Relaxed structures from a DFT study of TiCl4 adsorbed on chlorinated α-Al2O3(0001), with 5.1 terminal Cl and 5.1 bridging OH per nm²

They can include metastable forms and reference structures, such as a clean host or a free molecule. Learned potentials proposed many of the starting structures, and made any amorphous part.

A slab (Al56Cl18H14O84Ti), relaxed in r2SCAN+rVV10 with the first 49 atoms held:
173
Lattice="12.5758 0 0 -6.2879 10.891 0 0 0 33" pbc="T T F"
Cl 7.958 1.451 5
Cl 3.473 2.996 5
Cl -1.035 4.543 5
Cl 7.07 6.114 5
Cl 2.557 7.667 5
Cl -1.926 9.218 5
Cl 6.163 10.778 5.001
H 1.761 1.189 6.833
H 9.84 2.751 6.829
H 5.354 4.301 6.833
H 0.86 5.86 6.831
H -3.632 7.416 6.831
H 4.453 8.972 6.831
H -0.038 10.528 6.832
Al 7.937 1.525 7.087
Al 3.446 3.079 7.087
Al -1.046 4.635 7.087
Al 7.04 6.192 7.087
Al 2.547 7.748 7.087
Al -1.944 9.303 7.087
Al 6.141 10.86 7.087
O 1.212 1.088 7.631
O 9.296 2.645 7.631
O 4.805 4.2 7.631
O 0.312 5.756 7.629
O -4.177 7.312 7.631
O 3.905 8.868 7.629
O -0.585 10.424 7.63
O 10.987 0.624 7.8
O 3.785 1.535 7.829
O 6.496 2.179 7.801
O -0.706 3.09 7.828
O 2.005 3.735 7.8
O 7.378 4.646 7.828
O -2.487 5.291 7.801
O 2.886 6.202 7.827
O 5.598 6.847 7.8
O -1.605 7.758 7.828
O 1.106 8.403 7.801
O 6.479 9.314 7.828
O -3.385 9.959 7.801
O 1.988 10.87 7.827
Al 5.338 1.126 8.641
Al 0.847 2.682 8.64
Al 8.931 4.238 8.641
Al 4.44 5.794 8.639
Al -0.051 7.349 8.64
Al -4.543 8.906 8.641
Al 3.542 10.462 8.64
Al 2.735 0.52 8.987
Al 10.819 2.076 8.986
Al 6.327 3.632 8.987
Al 1.837 5.187 8.986
Al -2.655 6.744 8.986
Al 5.429 8.3 8.986
Al 0.938 9.855 8.986
O 4.308 0.078 9.88
O 6.746 0.546 9.913
O 9.61 0.964 9.923
O -0.184 1.634 9.879
O 2.255 2.102 9.913
O 5.119 2.52 9.924
O 7.9 3.19 9.88
O 10.339 3.658 9.912
O 0.627 4.076 9.923
O 3.41 4.746 9.879
O 5.848 5.214 9.912
O 8.711 5.632 9.924
O -1.082 6.302 9.879
O 1.357 6.769 9.911
O 4.22 7.188 9.922
O 7.002 7.858 9.88
O -3.135 8.325 9.912
O -0.271 8.743 9.923
O 2.511 9.414 9.879
O 4.95 9.882 9.912
O -4.763 10.299 9.924
Al 12.562 0.004 10.737
Al 8.071 1.559 10.737
Al 3.58 3.115 10.737
Al -0.912 4.671 10.735
Al 7.172 6.227 10.737
Al 2.681 7.783 10.735
Al -1.81 9.338 10.736
Al 5.408 1.029 11.245
Al 0.916 2.586 11.245
Al 9 4.142 11.245
Al 4.51 5.697 11.244
Al 0.018 7.253 11.244
Al -4.474 8.809 11.245
Al 3.611 10.365 11.244
O 8.36 0.068 12.059
O 11.224 0.488 12.07
O 1.087 0.955 12.104
O 3.869 1.624 12.058
O 6.733 2.043 12.07
O 9.171 2.511 12.102
O -0.624 3.18 12.056
O 2.242 3.6 12.069
O 4.68 4.066 12.104
O 7.461 4.736 12.059
O -2.251 5.156 12.069
O 0.188 5.622 12.101
O 2.97 6.291 12.057
O 5.834 6.711 12.069
O 8.273 7.178 12.104
O -1.521 7.847 12.057
O 1.343 8.267 12.068
O 3.782 8.734 12.102
O 6.563 9.403 12.059
O -3.149 9.823 12.069
O -0.709 10.29 12.103
Al 2.66 0.512 13.001
Al 10.743 2.069 12.999
Al 6.253 3.624 13.002
Al 1.76 5.18 13
Al -2.73 6.736 13.001
Al 5.354 8.292 13.001
Al 0.863 9.847 13.002
Al 8.139 1.464 13.336
Al 3.649 3.019 13.337
Al -0.843 4.575 13.334
Al 7.242 6.13 13.337
Al 2.75 7.686 13.334
Al -1.741 9.242 13.335
Al -6.232 10.799 13.337
O 0.708 4.162 14.149
O 6.982 0.412 14.184
O 9.693 1.051 14.154
O 2.491 1.967 14.18
O 5.201 2.605 14.155
O -1.999 3.523 14.18
O 6.084 5.08 14.182
O 8.794 5.717 14.156
O 1.593 6.635 14.18
O 4.301 7.274 14.153
O -2.898 8.19 14.18
O -0.19 8.828 14.154
O 5.186 9.748 14.183
O -4.681 10.384 14.155
O -0.308 1.499 14.363
O 7.775 3.055 14.357
O 3.284 4.61 14.362
O -1.209 6.166 14.356
O 6.875 7.722 14.357
O 2.382 9.278 14.351
O -2.108 10.833 14.356
Al 5.539 1.062 14.9
Al 1.051 2.622 14.896
Al 9.136 4.174 14.899
Al 4.643 5.733 14.9
Al 0.151 7.286 14.898
Al -4.34 8.841 14.896
Al 3.741 10.398 14.894
H 11.718 1.394 15.159
H 7.231 2.947 15.157
H 2.741 4.497 15.162
H -1.752 6.057 15.157
H 6.334 7.613 15.159
H 1.843 9.168 15.155
H -2.65 10.724 15.158
Cl 5.515 1.141 16.988
Cl 1.069 2.74 16.98
Cl 9.137 4.248 16.987
Cl 4.649 5.838 16.987
Cl 0.143 7.37 16.985
Cl -4.343 8.923 16.983
Cl 3.71 10.473 16.98
Cl 11.352 1.677 19.734
Cl 2.129 0.508 19.792
Cl 5.725 9.08 19.807
Ti 0.107 0.138 20.498
Cl 0.079 0.185 22.669

A slab (Al56Cl18H14O84Ti), relaxed in r2SCAN+rVV10 with the first 49 atoms held:
173
Lattice="12.5758 0 0 -6.2879 10.891 0 0 0 33" pbc="T T F"
Cl 7.958 1.451 5
Cl 3.473 2.996 5
Cl -1.035 4.543 5
Cl 7.07 6.114 5
Cl 2.557 7.667 5
Cl -1.926 9.218 5
Cl 6.163 10.778 5.001
H 1.761 1.189 6.833
H 9.84 2.751 6.829
H 5.354 4.301 6.833
H 0.86 5.86 6.831
H -3.632 7.416 6.831
H 4.453 8.972 6.831
H -0.038 10.528 6.832
Al 7.937 1.525 7.087
Al 3.446 3.079 7.087
Al -1.046 4.635 7.087
Al 7.04 6.192 7.087
Al 2.547 7.748 7.087
Al -1.944 9.303 7.087
Al 6.141 10.86 7.087
O 1.212 1.088 7.631
O 9.296 2.645 7.631
O 4.805 4.2 7.631
O 0.312 5.756 7.629
O -4.177 7.312 7.631
O 3.905 8.868 7.629
O -0.585 10.424 7.63
O 10.987 0.624 7.8
O 3.785 1.535 7.829
O 6.496 2.179 7.801
O -0.706 3.09 7.828
O 2.005 3.735 7.8
O 7.378 4.646 7.828
O -2.487 5.291 7.801
O 2.886 6.202 7.827
O 5.598 6.847 7.8
O -1.605 7.758 7.828
O 1.106 8.403 7.801
O 6.479 9.314 7.828
O -3.385 9.959 7.801
O 1.988 10.87 7.827
Al 5.338 1.126 8.641
Al 0.847 2.682 8.64
Al 8.931 4.238 8.641
Al 4.44 5.794 8.639
Al -0.051 7.349 8.64
Al -4.543 8.906 8.641
Al 3.542 10.462 8.64
Al 2.735 0.52 8.987
Al 10.819 2.077 8.985
Al 6.328 3.632 8.986
Al 1.837 5.188 8.986
Al -2.655 6.744 8.986
Al 5.43 8.3 8.986
Al 0.938 9.855 8.986
O 4.308 0.078 9.88
O 6.747 0.546 9.913
O 9.61 0.965 9.923
O -0.183 1.634 9.879
O 2.255 2.102 9.912
O 5.119 2.52 9.924
O 7.901 3.19 9.88
O 10.339 3.658 9.913
O 0.627 4.076 9.923
O 3.41 4.746 9.879
O 5.848 5.214 9.912
O 8.711 5.632 9.924
O -1.082 6.302 9.879
O 1.357 6.769 9.912
O 4.22 7.188 9.923
O 7.003 7.858 9.879
O -3.135 8.326 9.913
O -0.271 8.743 9.924
O 2.512 9.414 9.879
O 4.95 9.881 9.912
O -4.762 10.3 9.924
Al 12.562 0.004 10.736
Al 8.071 1.559 10.736
Al 3.58 3.115 10.736
Al -0.911 4.671 10.736
Al 7.173 6.227 10.736
Al 2.682 7.783 10.737
Al -1.81 9.338 10.737
Al 5.408 1.03 11.245
Al 0.916 2.586 11.245
Al 9.001 4.141 11.245
Al 4.509 5.697 11.244
Al 0.018 7.254 11.245
Al -4.473 8.809 11.245
Al 3.612 10.365 11.245
O 8.361 0.068 12.057
O 11.225 0.488 12.069
O 1.088 0.955 12.103
O 3.869 1.623 12.058
O 6.734 2.044 12.069
O 9.172 2.511 12.103
O -0.623 3.18 12.058
O 2.242 3.6 12.069
O 4.681 4.067 12.102
O 7.462 4.735 12.058
O -2.25 5.156 12.069
O 0.189 5.623 12.103
O 2.97 6.292 12.059
O 5.835 6.711 12.068
O 8.274 7.178 12.103
O -1.521 7.848 12.058
O 1.344 8.268 12.07
O 3.783 8.734 12.104
O 6.564 9.403 12.058
O -3.148 9.824 12.07
O -0.709 10.29 12.103
Al 2.66 0.513 13.001
Al 10.744 2.069 13.002
Al 6.252 3.624 13.001
Al 1.761 5.181 13.002
Al -2.73 6.736 13.001
Al 5.355 8.291 13.001
Al 0.864 9.848 13
Al 8.141 1.464 13.336
Al 3.649 3.02 13.335
Al -0.843 4.576 13.335
Al 7.242 6.13 13.336
Al 2.751 7.687 13.338
Al -1.74 9.243 13.336
Al -6.231 10.799 13.336
O 6.984 0.411 14.179
O 9.693 1.049 14.153
O 2.492 1.968 14.181
O 5.2 2.606 14.152
O -2 3.524 14.181
O 0.709 4.162 14.151
O 6.084 5.079 14.181
O 8.794 5.717 14.153
O 1.593 6.636 14.183
O 4.304 7.272 14.155
O -2.897 8.191 14.181
O -0.187 8.829 14.153
O 5.187 9.746 14.18
O -4.679 10.385 14.154
O -0.309 1.498 14.36
O 7.775 3.054 14.361
O 3.282 4.609 14.358
O -1.208 6.166 14.36
O 6.875 7.722 14.355
O 2.389 9.279 14.364
O -2.104 10.834 14.362
Al 5.545 1.065 14.896
Al 1.05 2.621 14.895
Al 9.135 4.175 14.899
Al 4.643 5.729 14.899
Al 0.151 7.288 14.899
Al -4.34 8.841 14.895
Al 3.749 10.4 14.901
H 11.727 1.387 15.163
H 7.235 2.941 15.163
H 2.744 4.496 15.162
H -1.75 6.056 15.161
H 6.334 7.614 15.157
H 1.842 9.169 15.162
H -2.648 10.725 15.162
Cl 5.566 1.168 16.983
Cl 1.05 2.721 16.981
Cl 9.137 4.266 16.986
Cl 4.632 5.803 16.987
Cl 0.139 7.385 16.987
Cl -4.354 8.917 16.982
Cl 3.778 10.505 16.988
Cl 0.767 0.218 19.782
Cl 3.456 2.54 19.8
Cl -2.165 9.947 19.774
Ti 2.78 0.6 20.508
Cl 2.782 0.585 22.679

A slab (Al56Cl18H14O84Ti), relaxed in r2SCAN+rVV10 with the first 49 atoms held:
173
Lattice="12.5758 0 0 -6.2879 10.891 0 0 0 33" pbc="T T F"
Cl 7.958 1.451 5
Cl 3.473 2.996 5
Cl -1.035 4.543 5
Cl 7.07 6.114 5
Cl 2.557 7.667 5
Cl -1.926 9.218 5
Cl 6.163 10.778 5.001
H 1.761 1.189 6.833
H 9.84 2.751 6.829
H 5.354 4.301 6.833
H 0.86 5.86 6.831
H -3.632 7.416 6.831
H 4.453 8.972 6.831
H -0.038 10.528 6.832
Al 7.937 1.525 7.087
Al 3.446 3.079 7.087
Al -1.046 4.635 7.087
Al 7.04 6.192 7.087
Al 2.547 7.748 7.087
Al -1.944 9.303 7.087
Al 6.141 10.86 7.087
O 1.212 1.088 7.631
O 9.296 2.645 7.631
O 4.805 4.2 7.631
O 0.312 5.756 7.629
O -4.177 7.312 7.631
O 3.905 8.868 7.629
O -0.585 10.424 7.63
O 10.987 0.624 7.8
O 3.785 1.535 7.829
O 6.496 2.179 7.801
O -0.706 3.09 7.828
O 2.005 3.735 7.8
O 7.378 4.646 7.828
O -2.487 5.291 7.801
O 2.886 6.202 7.827
O 5.598 6.847 7.8
O -1.605 7.758 7.828
O 1.106 8.403 7.801
O 6.479 9.314 7.828
O -3.385 9.959 7.801
O 1.988 10.87 7.827
Al 5.338 1.126 8.641
Al 0.847 2.682 8.64
Al 8.931 4.238 8.641
Al 4.44 5.794 8.639
Al -0.051 7.349 8.64
Al -4.543 8.906 8.641
Al 3.542 10.462 8.64
Al 2.736 0.52 8.989
Al 10.82 2.076 8.986
Al 6.328 3.631 8.986
Al 1.836 5.188 8.984
Al -2.655 6.745 8.987
Al 5.429 8.299 8.985
Al 0.938 9.855 8.986
O 4.305 0.079 9.885
O 6.744 0.545 9.912
O 9.613 0.964 9.919
O -0.181 1.631 9.883
O 2.254 2.101 9.915
O 5.117 2.518 9.926
O 7.901 3.189 9.878
O 10.34 3.659 9.911
O 0.627 4.076 9.921
O 3.408 4.746 9.877
O 5.847 5.211 9.907
O 8.71 5.633 9.922
O -1.084 6.305 9.88
O 1.355 6.77 9.909
O 4.219 7.187 9.919
O 7.004 7.86 9.878
O -3.132 8.331 9.92
O -0.272 8.743 9.926
O 2.513 9.412 9.876
O 4.953 9.88 9.914
O -4.76 10.3 9.93
Al 12.564 0 10.744
Al 8.072 1.557 10.733
Al 3.579 3.117 10.736
Al -0.911 4.672 10.732
Al 7.17 6.228 10.729
Al 2.681 7.781 10.733
Al -1.807 9.342 10.748
Al 5.404 1.034 11.25
Al 0.916 2.582 11.245
Al 9 4.141 11.244
Al 4.508 5.694 11.241
Al 0.013 7.257 11.243
Al -4.468 8.811 11.249
Al 3.616 10.362 11.243
O 8.367 0.069 12.044
O 11.229 0.485 12.07
O 1.091 0.953 12.124
O 3.859 1.62 12.067
O 6.734 2.046 12.069
O 9.176 2.508 12.095
O -0.623 3.18 12.052
O 2.238 3.597 12.067
O 4.676 4.066 12.099
O 7.46 4.729 12.058
O -2.251 5.158 12.068
O 0.186 5.627 12.095
O 2.968 6.293 12.052
O 5.832 6.706 12.053
O 8.279 7.178 12.098
O -1.523 7.854 12.07
O 1.344 8.267 12.064
O 3.786 8.732 12.103
O 6.572 9.408 12.066
O -3.15 9.829 12.1
O -0.714 10.29 12.102
Al 2.658 0.519 13.024
Al 10.747 2.068 12.993
Al 6.248 3.621 13.014
Al 1.758 5.185 12.991
Al -2.73 6.741 13.009
Al 5.359 8.284 13.001
Al 0.867 9.846 12.984
Al 8.152 1.466 13.327
Al 3.634 3.023 13.333
Al -0.85 4.579 13.326
Al 7.239 6.121 13.318
Al 2.752 7.686 13.335
Al -1.736 9.258 13.359
Al -6.227 10.794 13.352
O 6.993 0.397 14.143
O 9.7 1.046 14.149
O 5.179 2.611 14.14
O 0.705 4.171 14.134
O 8.787 5.72 14.149
O 2.48 1.977 14.21
O -2.002 3.522 14.171
O 6.082 5.083 14.181
O 1.59 6.637 14.179
O 4.299 7.268 14.155
O -2.891 8.204 14.211
O -0.18 8.829 14.154
O 5.189 9.744 14.188
O -4.671 10.381 14.208
O 3.272 4.617 14.341
O 6.85 7.721 14.277
O -0.31 1.498 14.363
O 7.782 3.037 14.376
O -1.213 6.164 14.36
O 2.39 9.275 14.352
O -2.052 10.859 14.425
Al 5.609 1.109 14.902
Al 1.026 2.642 14.899
Al 9.131 4.175 14.893
Al 4.637 5.724 14.897
Al 0.148 7.284 14.894
Al -4.365 8.803 14.9
Al 3.744 10.395 14.895
H 2.726 4.525 15.141
H 6.355 7.602 15.109
H 1.834 9.173 15.143
H 11.702 1.408 15.151
H 7.31 2.829 15.218
H -1.744 6.034 15.167
H -2.637 10.772 15.202
Cl 6.257 1.608 16.856
Cl -4.694 8.406 16.948
Cl 0.843 2.884 16.975
Cl 9.237 4.327 16.976
Cl 4.551 5.752 16.986
Cl 0.12 7.387 16.985
Cl 3.722 10.481 16.985
Cl 3.216 0.447 17.371
Cl -6.066 10.773 19.364
Ti -3.907 10.877 19.368
Cl -3.044 9.059 20.165
Cl 2.964 1.624 20.654

A slab (Al56Cl18H14O84Ti), relaxed in r2SCAN+rVV10 with the first 49 atoms held:
173
Lattice="12.5758 0 0 -6.2879 10.891 0 0 0 33" pbc="T T F"
Cl 7.958 1.451 5
Cl 3.473 2.996 5
Cl -1.035 4.543 5
Cl 7.07 6.114 5
Cl 2.557 7.667 5
Cl -1.926 9.218 5
Cl 6.163 10.778 5.001
H 1.761 1.189 6.833
H 9.84 2.751 6.829
H 5.354 4.301 6.833
H 0.86 5.86 6.831
H -3.632 7.416 6.831
H 4.453 8.972 6.831
H -0.038 10.528 6.832
Al 7.937 1.525 7.087
Al 3.446 3.079 7.087
Al -1.046 4.635 7.087
Al 7.04 6.192 7.087
Al 2.547 7.748 7.087
Al -1.944 9.303 7.087
Al 6.141 10.86 7.087
O 1.212 1.088 7.631
O 9.296 2.645 7.631
O 4.805 4.2 7.631
O 0.312 5.756 7.629
O -4.177 7.312 7.631
O 3.905 8.868 7.629
O -0.585 10.424 7.63
O 10.987 0.624 7.8
O 3.785 1.535 7.829
O 6.496 2.179 7.801
O -0.706 3.09 7.828
O 2.005 3.735 7.8
O 7.378 4.646 7.828
O -2.487 5.291 7.801
O 2.886 6.202 7.827
O 5.598 6.847 7.8
O -1.605 7.758 7.828
O 1.106 8.403 7.801
O 6.479 9.314 7.828
O -3.385 9.959 7.801
O 1.988 10.87 7.827
Al 5.338 1.126 8.641
Al 0.847 2.682 8.64
Al 8.931 4.238 8.641
Al 4.44 5.794 8.639
Al -0.051 7.349 8.64
Al -4.543 8.906 8.641
Al 3.542 10.462 8.64
Al 2.735 0.52 8.987
Al 10.819 2.077 8.986
Al 6.328 3.632 8.987
Al 1.837 5.188 8.986
Al -2.655 6.744 8.986
Al 5.43 8.3 8.986
Al 0.938 9.855 8.986
O 4.308 0.078 9.88
O 6.747 0.546 9.913
O 9.61 0.965 9.923
O -0.183 1.634 9.879
O 2.255 2.102 9.913
O 5.119 2.52 9.924
O 7.901 3.19 9.88
O 10.34 3.658 9.913
O 0.627 4.076 9.923
O 3.41 4.746 9.879
O 5.848 5.214 9.912
O 8.711 5.632 9.923
O -1.081 6.302 9.879
O 1.357 6.769 9.912
O 4.22 7.188 9.922
O 7.003 7.858 9.879
O -3.134 8.326 9.913
O -0.271 8.743 9.923
O 2.512 9.414 9.879
O 4.95 9.882 9.912
O -4.762 10.3 9.924
Al 12.563 0.004 10.737
Al 8.072 1.559 10.737
Al 3.58 3.116 10.736
Al -0.911 4.671 10.737
Al 7.173 6.227 10.736
Al 2.682 7.783 10.737
Al -1.809 9.339 10.737
Al 5.408 1.03 11.245
Al 0.917 2.586 11.245
Al 9.001 4.142 11.245
Al 4.51 5.698 11.244
Al 0.018 7.253 11.245
Al -4.473 8.809 11.245
Al 3.612 10.365 11.245
O 8.361 0.069 12.058
O 11.225 0.488 12.07
O 1.088 0.955 12.104
O 3.869 1.624 12.058
O 6.734 2.044 12.069
O 9.173 2.511 12.104
O -0.622 3.18 12.059
O 2.242 3.6 12.069
O 4.681 4.067 12.102
O 7.462 4.736 12.058
O -2.249 5.156 12.069
O 0.19 5.622 12.103
O 2.97 6.292 12.058
O 5.835 6.712 12.069
O 8.274 7.179 12.103
O -1.52 7.848 12.059
O 1.344 8.268 12.069
O 3.783 8.734 12.103
O 6.564 9.404 12.059
O -3.147 9.824 12.07
O -0.709 10.29 12.104
Al 2.66 0.514 13.001
Al 10.745 2.069 13.002
Al 6.253 3.625 13.001
Al 1.762 5.181 13.002
Al -2.729 6.736 13.002
Al 5.355 8.292 13.002
Al 0.864 9.848 13.001
Al 8.142 1.464 13.337
Al 3.649 3.02 13.335
Al -0.842 4.575 13.336
Al 7.242 6.131 13.336
Al 2.751 7.687 13.337
Al -1.74 9.244 13.338
Al -6.232 10.799 13.337
O 6.984 0.411 14.18
O 9.693 1.05 14.155
O 2.493 1.968 14.182
O 5.201 2.607 14.151
O -1.999 3.524 14.182
O 0.71 4.162 14.155
O 6.085 5.08 14.181
O 8.794 5.718 14.154
O 1.594 6.636 14.183
O 4.303 7.273 14.155
O -2.897 8.192 14.182
O -0.188 8.829 14.155
O 5.187 9.747 14.183
O -4.679 10.386 14.155
O -0.309 1.5 14.358
O 7.776 3.055 14.361
O 3.284 4.612 14.357
O -1.209 6.167 14.356
O 6.876 7.723 14.355
O 2.386 9.279 14.357
O -2.103 10.835 14.363
Al 5.545 1.067 14.897
Al 1.052 2.62 14.899
Al 9.136 4.177 14.9
Al 4.644 5.731 14.899
Al 0.151 7.286 14.898
Al -4.339 8.842 14.895
Al 3.746 10.399 14.9
H 11.724 1.393 15.159
H 7.234 2.944 15.162
H 2.741 4.503 15.158
H -1.749 6.059 15.159
H 6.335 7.616 15.157
H 1.841 9.175 15.157
H -2.651 10.73 15.16
Cl 5.561 1.18 16.981
Cl 1.049 2.704 16.986
Cl 9.137 4.273 16.986
Cl 4.636 5.816 16.986
Cl 0.127 7.367 16.985
Cl -4.355 8.917 16.982
Cl 3.732 10.482 16.987
Cl 2.933 0.523 19.59
Cl -0.221 9.773 19.851
Cl -3.219 7.951 20.374
Ti -2.241 9.872 20.642
Cl -2.168 10.356 22.758
